Relaxed structures from a DFT study of these cases:
- TiCl4 adsorbed on a full inhibitor layer of butanethiol (bound by BuSH → C4H9S* + ½ H2; 5.6 per nm²) on bare TiN(100)
- the reaction TiCl4 → TiCl3* + Cl* at a full inhibitor layer of butanethiol (bound by BuSH → C4H9S* + ½ H2; 5.6 per nm²) on bare TiN(100)
- the reaction [C4H9S]* + TiCl4 → Cl* + [C4H9S]TiCl3* at a full inhibitor layer of butanethiol (bound by BuSH → C4H9S* + ½ H2; 5.6 per nm²) on bare TiN(100)
- TiCl4 adsorbed on a full inhibitor layer of butanethiol (bound by BuSH → C4H9S* + ½ H2; 5.6 per nm²), less one molecule per cell, on bare TiN(100)
- the reaction [C4H9S]* + TiCl4 → Cl* + [C4H9S]TiCl3 at a full inhibitor layer of butanethiol (bound by BuSH → C4H9S* + ½ H2; 5.6 per nm²), less one molecule per cell, on bare TiN(100)

They can include metastable forms and reference structures, such as a clean host or a free molecule. Learned potentials proposed many of the starting structures, and made any amorphous part.

A slab (C36H81N80S9Ti80), relaxed in r2SCAN+rVV10 with the first 80 atoms held:
286
Lattice="13.3585 0 0 0 13.3585 0 0 0 27.5" pbc="T T F"
N 0 0 6
N 6.679 0 6
Ti 4.676 0.668 6
Ti 11.355 0.668 6
N 2.672 1.336 6
N 9.351 1.336 6
Ti 0.668 2.004 6
Ti 7.347 2.004 6
N 5.343 2.672 6
N 12.023 2.672 6
Ti 3.34 3.34 6
Ti 10.019 3.34 6
N 1.336 4.008 6
N 8.015 4.008 6
Ti 6.011 4.676 6
Ti 12.691 4.676 6
N 4.008 5.343 6
N 10.687 5.343 6
Ti 2.004 6.011 6
Ti 8.683 6.011 6
N 0 6.679 6
N 6.679 6.679 6
Ti 4.676 7.347 6
Ti 11.355 7.347 6
N 2.672 8.015 6
N 9.351 8.015 6
Ti 0.668 8.683 6
Ti 7.347 8.683 6
N 5.343 9.351 6
N 12.023 9.351 6
Ti 3.34 10.019 6
Ti 10.019 10.019 6
N 1.336 10.687 6
N 8.015 10.687 6
Ti 6.011 11.355 6
Ti 12.691 11.355 6
N 4.008 12.023 6
N 10.687 12.023 6
Ti 2.004 12.691 6
Ti 8.683 12.691 6
Ti 0 0 8.112
Ti 6.679 0 8.112
N 4.676 0.668 8.112
N 11.355 0.668 8.112
Ti 2.672 1.336 8.112
Ti 9.351 1.336 8.112
N 0.668 2.004 8.112
N 7.347 2.004 8.112
Ti 5.343 2.672 8.112
Ti 12.023 2.672 8.112
N 3.34 3.34 8.112
N 10.019 3.34 8.112
Ti 1.336 4.008 8.112
Ti 8.015 4.008 8.112
N 6.011 4.676 8.112
N 12.691 4.676 8.112
Ti 4.008 5.343 8.112
Ti 10.687 5.343 8.112
N 2.004 6.011 8.112
N 8.683 6.011 8.112
Ti 0 6.679 8.112
Ti 6.679 6.679 8.112
N 4.676 7.347 8.112
N 11.355 7.347 8.112
Ti 2.672 8.015 8.112
Ti 9.351 8.015 8.112
N 0.668 8.683 8.112
N 7.347 8.683 8.112
Ti 5.343 9.351 8.112
Ti 12.023 9.351 8.112
N 3.34 10.019 8.112
N 10.019 10.019 8.112
Ti 1.336 10.687 8.112
Ti 8.015 10.687 8.112
N 6.011 11.355 8.112
N 12.691 11.355 8.112
Ti 4.008 12.023 8.112
Ti 10.687 12.023 8.112
N 2.004 12.691 8.112
N 8.683 12.691 8.112
Ti 4.683 0.652 10.214
Ti 11.37 0.678 10.227
N 2.67 1.339 10.235
Ti 0.644 1.994 10.229
Ti 7.351 2.016 10.241
Ti 10.015 3.328 10.241
Ti 3.364 3.353 10.239
N 1.338 4.006 10.239
Ti 5.998 4.667 10.233
Ti 12.683 4.691 10.209
Ti 1.995 6.025 10.219
Ti 8.694 6.012 10.228
Ti 4.688 7.34 10.237
Ti 11.338 7.345 10.233
Ti 0.676 8.696 10.22
Ti 7.333 8.674 10.237
Ti 3.332 10.004 10.231
Ti 10.028 10.027 10.221
Ti 6.024 11.354 10.227
Ti 12.677 11.361 10.236
Ti 2.012 12.675 10.207
Ti 8.67 12.687 10.238
N 6.679 0.007 10.269
N 9.353 1.328 10.275
N 5.345 2.663 10.266
N 12.02 2.682 10.27
N 8.011 4.013 10.273
N 4.001 5.348 10.268
N 10.686 5.336 10.271
N 6.683 6.667 10.275
N 13.35 6.695 10.26
N 2.678 8.008 10.269
N 9.343 8.023 10.266
N 12.025 9.347 10.266
N 5.338 9.353 10.27
N 1.329 10.692 10.264
N 8.018 10.677 10.271
N 4.014 12.004 10.26
N 10.68 12.036 10.267
N 0.007 13.353 10.268
N 4.614 0.621 12.235
Ti 2.675 1.339 12.22
Ti 1.338 4.008 12.226
N 12.744 4.72 12.235
N 0.726 8.718 12.243
N 2.068 12.709 12.229
N 11.43 0.708 12.264
N 7.401 2.026 12.309
N 9.964 3.313 12.311
N 5.939 4.639 12.292
N 1.934 5.995 12.263
N 8.742 6.043 12.257
N 11.288 7.32 12.293
N 4.729 7.371 12.29
N 7.281 8.648 12.296
N 3.276 9.987 12.288
N 10.076 10.055 12.251
N 12.623 11.33 12.297
N 6.064 11.378 12.276
N 8.612 12.659 12.285
Ti 6.651 0.033 12.366
Ti 9.365 1.318 12.378
N 0.675 2.007 12.397
Ti 5.342 2.662 12.379
Ti 12.032 2.694 12.388
N 3.333 3.335 12.43
Ti 8.016 4.021 12.386
Ti 3.992 5.345 12.387
Ti 10.712 5.314 12.375
Ti 6.691 6.653 12.372
Ti 13.339 6.726 12.363
Ti 2.691 7.978 12.363
Ti 9.346 8.034 12.377
Ti 12.032 9.342 12.371
Ti 5.335 9.372 12.388
Ti 1.324 10.72 12.369
Ti 8.027 10.665 12.369
Ti 4.028 11.974 12.359
Ti 10.682 12.05 12.372
Ti 0.022 13.353 12.377
S 10.229 0.084 14.505
S 5.973 1.458 14.544
S 11.713 4.071 14.536
S 7.665 5.384 14.522
S 12.951 8.166 14.491
S 8.976 9.427 14.51
S 0.928 12.186 14.486
H 3.743 0.555 14.591
S 3.547 6.607 14.556
S 4.879 10.726 14.566
H 1.381 5.598 14.827
H 2.705 9.769 14.926
H 8.029 12.577 14.975
H 10.79 7.373 15.224
H 12.109 11.425 15.199
H 9.57 3.24 15.253
H 5.521 4.583 15.283
H 6.834 8.591 15.267
C 4.427 0.956 15.355
H 3.739 2.992 15.514
C 2.217 5.801 15.508
H 1.687 1.694 15.642
C 3.552 9.994 15.584
C 8.919 12.791 15.578
C 10.537 3.386 15.746
C 6.509 4.683 15.741
C 11.767 7.505 15.702
C 7.821 8.72 15.726
C 13.066 11.603 15.7
H 2.606 4.839 15.851
H 4.648 0.113 16.016
H 10.909 2.401 16.037
H 6.86 3.675 15.977
H 12.127 6.513 15.984
H 8.199 7.724 15.97
H 3.925 9.037 15.959
H 9.27 11.835 15.972
C 3.752 2.083 16.128
H 0.065 10.64 16.073
H 8.259 1.355 16.256
H 1.441 7.625 16.321
H 2.89 11.89 16.341
H 12.59 0.213 16.411
C 2.329 1.699 16.532
H 9.991 5.262 16.635
H 11.235 9.376 16.615
C 8.577 0.404 16.694
C 1.727 6.634 16.687
H 7.218 10.522 16.721
C 3.109 10.892 16.73
H 5.951 6.492 16.751
C 12.913 12.611 16.829
H 2.332 0.664 16.887
C 11.662 8.414 16.918
H 4.348 2.317 17.016
C 10.396 4.296 16.956
C 6.445 5.545 16.992
C 7.736 9.592 16.971
H 6.651 12.862 16.956
H 0.807 6.17 17.067
H 2.155 10.505 17.114
H 9.471 0.612 17.291
H 1.644 3.629 17.276
H 7.464 5.794 17.311
H 12.668 8.62 17.303
H 8.749 9.87 17.288
H 0.531 12.781 17.297
H 11.39 4.493 17.377
H 3.667 7.165 17.441
H 10.95 11.962 17.426
H 5.081 11.275 17.48
C 1.722 2.591 17.606
H 8.504 3.515 17.614
H 9.811 7.599 17.649
C 7.469 13.224 17.591
H 4.709 4.579 17.811
C 2.72 6.774 17.83
H 6.011 8.626 17.815
H 0.716 2.256 17.868
C 4.104 10.979 17.875
C 11.922 12.157 17.894
H 6.521 1.758 18.001
C 9.5 3.694 18.033
C 10.82 7.796 18.028
C 5.719 4.849 18.138
C 7.029 8.889 18.125
H 7.837 12.353 18.143
H 2.943 5.784 18.242
H 9.887 2.71 18.316
H 11.238 6.82 18.295
H 7.535 7.939 18.33
H 4.24 9.982 18.31
H 12.254 11.201 18.315
H 6.228 3.906 18.363
H 2.33 2.576 18.515
H 1.99 8.685 18.549
H 11.439 0.789 18.6
C 6.938 0.914 18.556
H 3.597 12.974 18.562
C 2.192 7.681 18.933
H 9.006 5.564 19.021
H 10.335 9.658 19.032
C 3.659 11.955 18.955
C 11.766 13.186 19.005
H 6.152 0.513 19.199
H 7.734 1.302 19.198
H 5.156 6.654 19.207
H 6.473 10.671 19.236
C 9.391 4.572 19.272
H 1.256 7.292 19.343
C 10.748 8.674 19.269
H 2.67 11.689 19.338
C 5.65 5.699 19.4
C 6.987 9.722 19.398
H 12.717 13.355 19.517
H 10.369 4.711 19.741
H 11.743 8.831 19.693
H 7.997 9.949 19.748
H 6.651 5.918 19.777
H 2.903 7.775 19.756
H 4.35 11.967 19.801
H 11.034 12.871 19.751
H 8.723 4.133 20.015
H 10.121 8.225 20.043
H 5.098 5.191 20.193
H 6.467 9.193 20.2

A slab (C32ClH72N80S8Ti80), relaxed in r2SCAN+rVV10 with the first 80 atoms held:
273
Lattice="13.3585 0 0 0 13.3585 0 0 0 30" pbc="T T F"
N 0 0 6
N 6.679 0 6
Ti 4.676 0.668 6
Ti 11.355 0.668 6
N 2.672 1.336 6
N 9.351 1.336 6
Ti 0.668 2.004 6
Ti 7.347 2.004 6
N 5.343 2.672 6
N 12.023 2.672 6
Ti 3.34 3.34 6
Ti 10.019 3.34 6
N 1.336 4.008 6
N 8.015 4.008 6
Ti 6.011 4.676 6
Ti 12.691 4.676 6
N 4.008 5.343 6
N 10.687 5.343 6
Ti 2.004 6.011 6
Ti 8.683 6.011 6
N 0 6.679 6
N 6.679 6.679 6
Ti 4.676 7.347 6
Ti 11.355 7.347 6
N 2.672 8.015 6
N 9.351 8.015 6
Ti 0.668 8.683 6
Ti 7.347 8.683 6
N 5.343 9.351 6
N 12.023 9.351 6
Ti 3.34 10.019 6
Ti 10.019 10.019 6
N 1.336 10.687 6
N 8.015 10.687 6
Ti 6.011 11.355 6
Ti 12.691 11.355 6
N 4.008 12.023 6
N 10.687 12.023 6
Ti 2.004 12.691 6
Ti 8.683 12.691 6
Ti 0 0 8.112
Ti 6.679 0 8.112
N 4.676 0.668 8.112
N 11.355 0.668 8.112
Ti 2.672 1.336 8.112
Ti 9.351 1.336 8.112
N 0.668 2.004 8.112
N 7.347 2.004 8.112
Ti 5.343 2.672 8.112
Ti 12.023 2.672 8.112
N 3.34 3.34 8.112
N 10.019 3.34 8.112
Ti 1.336 4.008 8.112
Ti 8.015 4.008 8.112
N 6.011 4.676 8.112
N 12.691 4.676 8.112
Ti 4.008 5.343 8.112
Ti 10.687 5.343 8.112
N 2.004 6.011 8.112
N 8.683 6.011 8.112
Ti 0 6.679 8.112
Ti 6.679 6.679 8.112
N 4.676 7.347 8.112
N 11.355 7.347 8.112
Ti 2.672 8.015 8.112
Ti 9.351 8.015 8.112
N 0.668 8.683 8.112
N 7.347 8.683 8.112
Ti 5.343 9.351 8.112
Ti 12.023 9.351 8.112
N 3.34 10.019 8.112
N 10.019 10.019 8.112
Ti 1.336 10.687 8.112
Ti 8.015 10.687 8.112
N 6.011 11.355 8.112
N 12.691 11.355 8.112
Ti 4.008 12.023 8.112
Ti 10.687 12.023 8.112
N 2.004 12.691 8.112
N 8.683 12.691 8.112
Ti 4.689 0.651 10.212
Ti 11.377 0.682 10.236
N 2.67 1.336 10.238
Ti 0.637 1.992 10.217
Ti 7.358 2.024 10.243
Ti 10.03 3.316 10.24
Ti 3.359 3.352 10.245
N 1.338 4.002 10.242
Ti 5.999 4.663 10.234
Ti 12.689 4.675 10.221
N 10.681 5.342 10.239
Ti 1.99 6.021 10.216
Ti 8.671 6.02 10.215
Ti 4.687 7.337 10.236
Ti 11.344 7.363 10.213
Ti 0.678 8.69 10.227
Ti 7.33 8.677 10.231
Ti 3.331 10 10.232
Ti 10.024 10.031 10.22
Ti 6.026 11.355 10.222
Ti 12.677 11.356 10.24
Ti 2.013 12.67 10.212
Ti 8.676 12.698 10.245
N 6.683 0.011 10.268
N 9.359 1.33 10.28
N 5.346 2.663 10.269
N 12.024 2.68 10.271
N 8.018 4.013 10.278
N 3.999 5.346 10.269
N 6.676 6.668 10.272
N 13.348 6.686 10.255
N 2.676 8.004 10.271
N 9.339 8.028 10.258
N 5.336 9.353 10.267
N 12.026 9.35 10.268
N 1.329 10.687 10.268
N 8.02 10.682 10.27
N 4.015 12.003 10.26
N 10.683 12.039 10.274
N 0.011 13.346 10.271
N 4.614 0.617 12.236
Ti 2.682 1.335 12.218
Ti 1.322 4.006 12.238
Ti 10.687 5.347 12.227
N 8.731 6.052 12.248
N 11.28 7.333 12.247
N 10.074 10.056 12.25
N 2.073 12.699 12.248
N 11.44 0.7 12.258
N 0.697 1.987 12.331
N 7.414 2.037 12.306
N 5.941 4.638 12.295
N 12.691 4.709 12.32
N 1.921 5.986 12.263
N 4.729 7.373 12.276
N 0.716 8.711 12.282
N 7.282 8.651 12.295
N 3.274 9.979 12.29
N 12.625 11.325 12.292
N 6.068 11.382 12.255
N 8.608 12.659 12.286
Ti 6.662 0.033 12.368
Ti 9.372 1.337 12.391
Ti 5.341 2.659 12.382
N 3.33 3.333 12.426
N 10.02 3.347 12.38
Ti 8.018 4.027 12.396
Ti 3.992 5.339 12.384
Ti 6.698 6.647 12.377
Ti 13.349 6.706 12.368
Ti 2.684 7.979 12.365
Ti 9.329 8.052 12.368
Ti 12.029 9.316 12.354
Ti 5.339 9.363 12.382
Ti 1.323 10.703 12.375
Ti 8.029 10.67 12.371
Ti 4.026 11.973 12.354
Ti 10.68 12.052 12.386
Ti 0.041 13.331 12.384
Ti 12.057 2.683 12.488
S 10.201 0.124 14.478
S 6.005 1.438 14.523
S 7.641 5.389 14.536
S 3.578 6.626 14.517
S 12.869 7.877 14.536
S 8.986 9.428 14.518
S 4.958 10.732 14.52
S 0.874 12.124 14.533
H 3.919 0.237 14.701
H 10.731 6.776 14.741
Cl 12.312 2.897 14.801
H 1.404 5.703 15.038
H 12.108 11.072 14.964
H 8.034 12.582 15.053
H 5.488 4.532 15.194
H 6.832 8.593 15.213
H 2.808 9.862 15.223
H 3.254 2.556 15.271
C 4.534 0.825 15.395
C 11.625 6.845 15.378
H 12.045 5.838 15.47
C 2.336 5.85 15.598
C 12.793 11.691 15.556
C 8.94 12.849 15.611
C 6.434 4.703 15.718
C 7.793 8.753 15.715
C 3.781 10.005 15.707
H 12.284 12.638 15.741
H 2.716 4.864 15.883
C 3.7 1.917 16.046
H 6.814 3.729 16.035
H 8.167 7.774 16.022
H 4.164 9.013 15.959
H 9.336 11.926 16.044
H 4.889 0.117 16.148
H 8.277 1.438 16.205
H 1.969 0.67 16.322
H 1.661 7.669 16.499
H 4.347 2.568 16.644
H 5.856 6.592 16.557
H 10.69 8.331 16.607
H 7.223 10.634 16.583
C 8.619 0.517 16.686
C 11.232 7.389 16.742
H 0.083 9.987 16.71
H 3.053 11.76 16.707
C 2.096 6.718 16.824
C 2.605 1.323 16.929
H 1.255 3.017 16.873
C 6.232 5.626 16.909
H 9.503 6.125 16.915
C 7.63 9.674 16.915
C 13.093 11.012 16.88
C 3.647 10.873 16.952
H 6.743 12.903 17.057
H 9.53 0.771 17.239
H 11.03 10.503 17.195
H 3.06 6.956 17.287
H 12.135 7.625 17.314
H 4.639 11.232 17.254
H 0.227 5.814 17.402
H 7.2 5.816 17.389
H 8.616 9.883 17.351
H 0.536 11.548 17.401
H 4.291 4.884 17.465
C 10.376 6.395 17.52
H 5.732 8.897 17.549
C 7.544 0.011 17.642
C 1.759 2.386 17.609
H 3.076 0.683 17.685
H 10.941 5.466 17.66
C 11.832 11.011 17.744
H 2.052 9.708 17.808
H 6.488 1.878 17.868
C 5.265 5.048 17.938
C 1.192 6.063 17.86
H 11.5 12.047 17.876
C 6.723 9.07 17.981
C 3.012 10.127 18.12
H 0.986 1.94 18.238
H 2.379 3.025 18.243
H 1.629 5.111 18.175
H 5.62 4.062 18.258
H 7.103 8.083 18.263
H 7.958 12.576 18.273
H 3.642 9.271 18.387
C 6.96 1.123 18.502
H 9.394 7.889 18.748
H 0.575 7.925 18.785
H 4.738 6.939 18.867
C 9.938 6.948 18.869
H 12.28 9.302 19.001
H 6.207 10.93 18.976
H 7.737 1.62 19.087
C 0.987 6.956 19.076
C 12.025 10.358 19.104
H 2.158 11.861 19.105
H 6.206 0.747 19.196
C 5.098 5.948 19.156
C 6.603 9.942 19.222
C 2.814 11.018 19.338
H 9.287 6.25 19.4
H 10.802 7.151 19.508
H 1.938 7.15 19.579
H 6.05 6.088 19.674
H 7.579 10.088 19.692
H 11.117 10.418 19.707
H 12.832 10.842 19.661
H 3.767 11.43 19.68
H 0.308 6.505 19.801
H 4.387 5.528 19.87
H 5.939 9.492 19.964
H 2.369 10.469 20.17

A molecule (C4Cl3H9STi), relaxed in r2SCAN+rVV10:
18
C4Cl3H9STi
C -1.673 0.539 2.352
C -1.433 -0.033 0.961
C -0.308 0.692 0.229
C -0.077 0.109 -1.153
S 1.289 0.97 -2.041
H -0.775 0.458 2.967
H -1.945 1.595 2.299
H -2.479 0.012 2.864
H -2.352 0.029 0.37
H -1.184 -1.097 1.036
H -0.543 1.757 0.139
H 0.618 0.621 0.808
H -0.954 0.207 -1.797
H 0.137 -0.963 -1.083
Ti 2.613 -0.827 -1.996
Cl 4.483 -0.165 -2.891
Cl 1.698 -2.452 -3.159
Cl 2.885 -1.452 0.094
